Relaxed structures from a DFT study of N on O's site in amorphous In-Ga-Zn oxide (In:Ga:Zn = 1:1:2)

They can include metastable forms and reference structures, such as a clean host or a free molecule. Learned potentials proposed many of the starting structures, and made any amorphous part.

A periodic cell (Ga18In18NO89Zn36, net moment 1 μB), relaxed in HSE06:
162
Lattice="12.6079 0 0 0 12.6079 0 0 0 12.6079" pbc="T T T"
O 5.105 9.854 0.017
O 9.891 0.291 0.185
O 10.898 9.748 0.157
O 7.742 10.339 0.331
O 1.383 10.06 0.354
O 11.698 6.995 0.499
Zn 9.486 11.036 0.48
O 2.575 3.204 0.682
O 6.956 0.571 0.867
In 2.517 1.09 0.91
Zn 11.759 0.502 0.983
Zn 3.445 10.318 1.042
In 9.647 6.688 1.085
O 7.75 5.578 1.188
Ga 12.393 9.894 1.214
Ga 0.454 6.09 1.261
Ga 6.174 6.433 1.255
Zn 3.129 6.771 1.256
Ga 8.607 1.092 1.372
O 8.796 2.921 1.441
O 12.545 4.354 1.359
Ga 10.67 3.719 1.455
O 4.422 1.485 1.701
Zn 6.343 9.929 1.717
In 4.516 3.564 1.791
O 4.622 5.687 1.948
O 11.456 2.132 2.004
O 11.957 11.489 2.066
O 6.186 7.965 2.273
O 3.302 8.49 2.256
O 10.023 5.094 2.549
O 4.749 11.071 2.539
O 9.539 8.132 2.565
O 1.418 1.097 2.734
In 0.874 3.099 2.681
O 1.585 6.423 2.686
O 12.5 8.841 2.674
Zn 8.112 4.34 2.847
O 9.33 0.392 2.898
Ga 4.903 0.266 2.969
O 6.181 3.586 3.309
O 2.83 3.658 3.406
Ga 4.63 7.847 3.36
Zn 1.603 8.34 3.363
O 7.352 10.221 3.426
In 7.783 8.22 3.741
Ga 10.959 8.392 3.718
O 6.515 0.352 3.806
In 10.552 1.776 3.916
Ga 12.139 11.256 3.888
Zn 8.215 11.855 3.891
Zn 2.512 5.444 4.089
O 11.987 3.502 4.219
O 7.437 6.185 4.25
Zn 7.064 2.057 4.319
O 8.833 2.978 4.321
Zn 10.762 5.153 4.328
Ga 1.801 0.362 4.444
O 3.657 0.609 4.367
O 11.657 6.855 4.409
Zn 5.639 10.715 4.435
O 1.302 11.2 4.533
O 4.198 6.46 4.595
O 11.791 0.28 4.673
O 5.384 8.806 4.7
O 11.069 9.977 4.672
In 5.783 5.012 4.774
Zn 3.465 2.464 4.874
O 9.088 8.238 5.347
O 1.765 8.304 5.287
O 1.628 1.843 5.735
O 8.919 11.821 5.738
O 1.408 5.105 5.77
O 4.502 3.736 5.885
In 0.385 6.953 5.936
Zn 9.613 9.989 6.039
In 0.09 3.23 6.107
O 9.933 5.056 6.093
O 5.628 11.523 6.142
Zn 1.89 10.091 6.178
In 8.387 6.541 6.278
Zn 10.692 12.589 6.264
O 7.204 1.824 6.371
O 10.695 1.994 6.421
In 8.813 3.247 6.439
In 4.599 7.937 6.393
O 7.074 4.807 6.549
Zn 7.271 12.44 6.658
Zn 3.055 4.739 6.815
O 3.653 9.578 7.072
Zn 5.582 2.531 7.158
O 2.291 11.939 7.189
Ga 4.219 11.947 7.183
O 6.561 7.622 7.25
O 4.248 1.202 7.446
O 4.043 6.247 7.557
O 11.793 7.054 7.565
O 11.09 11.4 7.734
In 2.237 1.421 7.893
O 9.208 9.501 7.917
O 12.101 3.836 7.971
Zn 10.633 5.247 8.031
In 6.073 5.617 8.135
O 2.454 3.568 8.215
O 1.094 9.6 8.163
Zn 7.295 9.16 8.287
O 7.557 11.363 8.319
O 9.016 6.547 8.362
Zn 10.309 8.056 8.373
O 9.222 3.437 8.478
In 10.892 2.011 8.575
O 0.315 1.07 8.731
In 0.348 11.531 8.702
Ga 9.417 11.306 8.767
O 5.747 3.544 8.885
Zn 0.421 7.945 8.851
Zn 0.944 4.561 9.034
In 3.053 9.934 9.033
O 4.53 11.419 8.969
O 9.589 0.507 9.214
O 1.443 6.399 9.273
Zn 3.915 3.144 9.598
Zn 7.661 3.243 9.607
In 3.404 6.536 9.646
Zn 6.305 11.562 9.679
O 5.478 6.397 9.868
O 11.475 8.414 10.038
O 2.795 1.654 10.135
O 10.982 5.465 10.068
O 2.114 11.466 10.084
O 6.603 9.324 10.196
Zn 8.854 6.16 10.259
O 3.655 8.473 10.368
O 9.424 10.531 10.509
Zn 3.76 12.606 10.57
Zn 0.734 1.717 10.654
O 11.221 2.256 10.674
O 12.297 11.276 10.719
O 3.65 4.726 10.838
O 7.486 4.918 10.798
O 0.717 3.838 10.939
Zn 9.545 1.083 11.041
Ga 11.104 9.972 10.957
O 5.682 0.172 11.052
Ga 11.404 4.009 11.098
O 8.003 2.266 11.231
Ga 5.646 5.179 11.301
Zn 11.38 6.935 11.254
Ga 5.275 8.569 11.283
Zn 8.196 9.186 11.367
N 9.051 7.453 11.732
Ga 1.333 11.486 11.765
Ga 2.175 4.385 11.963
Zn 6.289 1.8 12.091
O 5.445 6.908 12.25
O 0.723 0.647 12.354
Zn 8.183 3.927 12.415
O 10.233 4.458 12.43
O 5.674 3.701 12.52
Zn 6.279 11.623 12.482
O 3.109 12.008 12.527
O 1.869 6.091 12.599

A periodic cell (Ga18In18NO89Zn36, charge -1), relaxed in r2SCAN:
162
Lattice="12.6079 0 0 0 12.6079 0 0 0 12.6079" pbc="T T T"
O 5.1 9.839 0.021
O 9.908 0.321 0.187
O 10.898 9.802 0.174
O 7.737 10.332 0.323
O 1.391 10.034 0.355
Zn 9.463 11.072 0.4
O 11.7 7.058 0.479
O 2.56 3.199 0.725
O 6.969 0.56 0.875
In 2.528 1.061 0.915
Zn 11.77 0.504 0.993
In 9.609 6.739 1.035
Zn 3.436 10.289 1.045
O 7.726 5.526 1.197
Ga 0.443 6.123 1.187
Ga 6.176 6.418 1.25
Zn 3.155 6.77 1.209
Ga 12.392 9.886 1.22
O 12.545 4.367 1.273
Ga 8.619 1.101 1.381
O 8.803 2.933 1.435
Ga 10.67 3.745 1.428
O 4.434 1.462 1.707
Zn 6.344 9.936 1.711
In 4.51 3.556 1.842
O 11.469 2.152 1.99
O 4.626 5.704 2.005
O 12.002 11.505 2.072
O 6.203 7.969 2.247
O 3.301 8.481 2.244
O 10.035 5.121 2.534
In 0.89 3.127 2.624
O 1.587 6.401 2.638
O 9.535 8.146 2.58
O 4.744 11.051 2.551
O 1.419 1.104 2.739
O 12.506 8.885 2.723
O 9.344 0.413 2.919
Zn 8.127 4.362 2.858
Ga 4.901 0.249 2.99
O 6.18 3.568 3.325
Ga 4.638 7.818 3.334
O 2.843 3.661 3.431
Zn 1.599 8.296 3.359
O 7.356 10.238 3.417
Ga 10.95 8.389 3.743
O 6.524 0.346 3.814
In 7.773 8.226 3.757
In 10.584 1.796 3.929
Ga 12.164 11.227 3.888
Zn 8.235 11.852 3.891
Zn 2.494 5.459 4.086
O 12.001 3.533 4.193
Zn 7.086 2.05 4.309
O 8.832 3.004 4.309
Zn 10.756 5.177 4.325
O 7.448 6.175 4.254
O 3.654 0.596 4.386
O 11.686 6.858 4.415
Zn 5.647 10.702 4.436
Ga 1.779 0.364 4.451
O 1.331 11.179 4.532
O 4.184 6.461 4.607
O 11.84 0.272 4.676
O 5.426 8.78 4.674
O 11.075 9.981 4.706
In 5.78 5.006 4.788
Zn 3.475 2.452 4.893
O 1.798 8.279 5.285
O 9.111 8.247 5.358
O 1.634 1.846 5.738
O 8.924 11.815 5.741
O 1.417 5.115 5.768
O 4.496 3.727 5.905
In 0.382 6.968 5.992
In 0.113 3.274 6.088
O 9.958 5.069 6.117
Zn 9.639 9.99 6.084
O 5.647 11.505 6.141
Zn 1.898 10.082 6.162
Zn 10.701 12.586 6.25
In 8.408 6.548 6.302
O 7.215 1.814 6.368
O 10.678 1.987 6.384
In 8.822 3.258 6.44
In 4.6 7.917 6.371
O 7.093 4.791 6.551
Zn 7.28 12.442 6.66
Zn 3.042 4.735 6.844
O 3.675 9.585 7.045
Zn 5.592 2.519 7.149
O 6.576 7.631 7.248
O 2.298 11.931 7.186
Ga 4.229 11.933 7.179
O 4.258 1.193 7.441
O 4.098 6.212 7.544
O 11.72 7.058 7.572
O 11.066 11.388 7.721
In 2.23 1.418 7.888
O 9.184 9.494 7.949
O 12.087 3.811 7.954
Zn 10.59 5.232 8.142
O 1.095 9.583 8.115
O 2.418 3.567 8.234
In 6.111 5.604 8.159
Zn 7.271 9.174 8.294
O 7.548 11.376 8.326
O 8.954 6.511 8.446
Zn 10.265 8.04 8.443
O 9.229 3.453 8.497
In 10.913 2.016 8.566
O 0.31 1.045 8.737
In 0.337 11.503 8.698
Ga 9.408 11.319 8.788
O 5.739 3.523 8.875
Zn 0.397 7.932 8.857
O 1.516 6.415 9.028
In 3.051 9.915 9.016
O 4.543 11.405 8.972
Zn 0.859 4.613 9.067
O 9.58 0.532 9.207
Zn 3.909 3.116 9.569
Zn 7.66 3.217 9.607
In 3.423 6.537 9.622
Zn 6.314 11.546 9.713
O 5.512 6.434 9.891
O 11.356 5.476 10.015
O 11.511 8.477 9.984
O 2.809 1.628 10.138
O 2.113 11.445 10.082
O 6.611 9.333 10.206
Zn 8.456 6.363 10.336
O 3.646 8.47 10.38
O 9.415 10.593 10.544
Zn 3.763 12.581 10.57
Zn 0.74 1.7 10.655
O 11.235 2.27 10.683
O 12.284 11.295 10.728
O 3.666 4.712 10.817
O 7.384 4.852 10.808
O 0.787 3.772 10.938
Zn 9.563 1.107 11.041
Ga 11.093 9.968 10.965
O 5.677 0.172 11.067
Ga 11.468 4.033 11.113
O 7.991 2.25 11.24
Zn 11.057 6.998 11.219
Ga 5.572 5.141 11.324
Ga 5.281 8.553 11.285
Zn 8.239 9.135 11.392
N 9.15 7.474 11.687
Ga 1.324 11.465 11.764
Ga 2.2 4.361 11.971
Zn 6.273 1.806 12.122
O 5.339 6.88 12.282
O 0.732 0.638 12.358
Zn 8.2 3.933 12.401
O 10.219 4.467 12.383
O 1.902 6.09 12.549
Zn 6.291 11.614 12.477
O 3.119 11.975 12.52
O 5.608 3.667 12.557

A periodic cell (Ga18In18NO89Zn36, charge -1), relaxed in HSE06:
162
Lattice="12.6079 0 0 0 12.6079 0 0 0 12.6079" pbc="T T T"
O 5.105 9.84 0.028
O 9.907 0.325 0.184
O 10.924 9.813 0.172
O 7.739 10.341 0.326
O 1.406 10.064 0.366
Zn 9.473 11.071 0.377
O 11.682 7.013 0.491
O 2.584 3.196 0.702
O 6.968 0.57 0.873
In 2.523 1.08 0.921
Zn 11.769 0.511 0.995
In 9.599 6.733 1.035
Zn 3.446 10.309 1.047
O 7.72 5.531 1.201
Ga 0.436 6.105 1.199
Ga 6.169 6.419 1.248
Zn 3.131 6.76 1.248
Ga 12.409 9.916 1.223
O 12.553 4.351 1.308
Ga 8.619 1.101 1.374
O 8.803 2.928 1.43
Ga 10.674 3.743 1.431
O 4.421 1.471 1.725
Zn 6.356 9.918 1.716
In 4.514 3.553 1.818
O 11.457 2.151 2.004
O 4.62 5.685 1.971
O 12.009 11.515 2.084
O 6.196 7.954 2.266
O 3.305 8.476 2.262
O 10.023 5.111 2.527
O 1.571 6.407 2.65
O 9.527 8.125 2.585
O 4.749 11.061 2.55
O 1.422 1.112 2.743
In 0.872 3.117 2.659
O 12.508 8.875 2.692
Zn 8.118 4.337 2.835
O 9.33 0.414 2.912
Ga 4.902 0.254 2.99
O 6.173 3.573 3.327
O 2.822 3.664 3.414
Ga 4.64 7.829 3.352
Zn 1.597 8.307 3.36
O 7.355 10.219 3.425
Ga 10.965 8.392 3.704
O 6.52 0.345 3.816
In 7.779 8.216 3.762
In 10.565 1.791 3.923
Ga 12.145 11.247 3.9
Zn 8.229 11.847 3.888
Zn 2.498 5.459 4.082
O 11.988 3.522 4.21
Zn 7.079 2.051 4.318
O 8.834 2.994 4.315
Zn 10.735 5.173 4.322
O 7.429 6.189 4.276
Ga 1.793 0.365 4.45
O 3.654 0.606 4.381
O 11.656 6.861 4.411
Zn 5.649 10.702 4.44
O 1.306 11.201 4.548
O 4.194 6.458 4.598
O 11.795 0.278 4.678
O 5.405 8.789 4.692
O 11.061 9.974 4.676
In 5.781 5.007 4.783
Zn 3.457 2.467 4.877
O 1.749 8.289 5.283
O 9.065 8.245 5.383
O 1.623 1.846 5.734
O 8.918 11.803 5.738
O 1.407 5.117 5.761
O 4.49 3.737 5.889
In 0.361 6.958 5.964
In 0.109 3.266 6.09
O 9.934 5.069 6.115
Zn 9.632 9.978 6.077
O 5.635 11.516 6.144
Zn 1.894 10.075 6.179
In 8.393 6.542 6.312
Zn 10.681 12.588 6.263
O 7.215 1.819 6.371
O 10.669 1.986 6.401
In 8.823 3.254 6.439
In 4.621 7.919 6.388
O 7.081 4.791 6.552
Zn 7.281 12.434 6.664
Zn 3.034 4.742 6.838
Zn 5.586 2.529 7.14
O 3.66 9.549 7.062
O 2.312 11.936 7.183
Ga 4.228 11.958 7.181
O 6.571 7.619 7.265
O 4.247 1.209 7.44
O 4.089 6.219 7.54
O 11.748 7.063 7.564
O 11.079 11.393 7.73
In 2.228 1.419 7.885
O 12.091 3.808 7.944
O 9.206 9.494 7.957
Zn 10.581 5.224 8.138
In 6.08 5.588 8.143
O 1.102 9.603 8.139
O 2.41 3.566 8.22
Zn 7.301 9.154 8.307
O 7.567 11.377 8.331
O 8.964 6.522 8.441
Zn 10.287 8.034 8.443
O 9.23 3.446 8.485
In 10.916 2.016 8.561
O 0.319 1.04 8.727
In 0.34 11.508 8.709
Ga 9.422 11.316 8.793
O 5.736 3.525 8.869
Zn 0.412 7.934 8.854
In 3.057 9.927 9.016
O 4.543 11.408 8.96
Zn 0.858 4.621 9.062
O 1.529 6.418 9.068
O 9.603 0.527 9.206
Zn 3.893 3.135 9.561
Zn 7.662 3.225 9.602
In 3.434 6.545 9.623
Zn 6.311 11.525 9.699
O 5.508 6.407 9.875
O 11.344 5.468 10.012
O 11.526 8.468 9.993
O 2.809 1.63 10.119
O 2.127 11.447 10.086
O 6.622 9.324 10.214
Zn 8.461 6.36 10.331
O 3.671 8.476 10.36
O 9.441 10.587 10.549
Zn 0.751 1.706 10.649
Zn 3.771 12.592 10.566
O 11.249 2.272 10.661
O 12.308 11.281 10.727
O 3.664 4.724 10.817
O 7.39 4.851 10.803
O 0.789 3.78 10.941
Zn 9.577 1.118 11.034
Ga 11.116 9.959 10.964
O 5.689 0.16 11.056
Ga 11.474 4.029 11.1
O 8.002 2.254 11.231
Zn 11.058 6.993 11.226
Ga 5.582 5.141 11.317
Ga 5.286 8.561 11.29
Zn 8.252 9.137 11.403
N 9.15 7.464 11.697
Ga 1.342 11.482 11.765
Ga 2.203 4.367 11.97
Zn 6.29 1.8 12.102
O 5.391 6.885 12.26
O 0.736 0.644 12.36
Zn 8.212 3.935 12.393
O 10.236 4.435 12.381
O 5.613 3.664 12.541
Zn 6.287 11.62 12.487
O 3.123 12.007 12.527
O 1.894 6.08 12.572
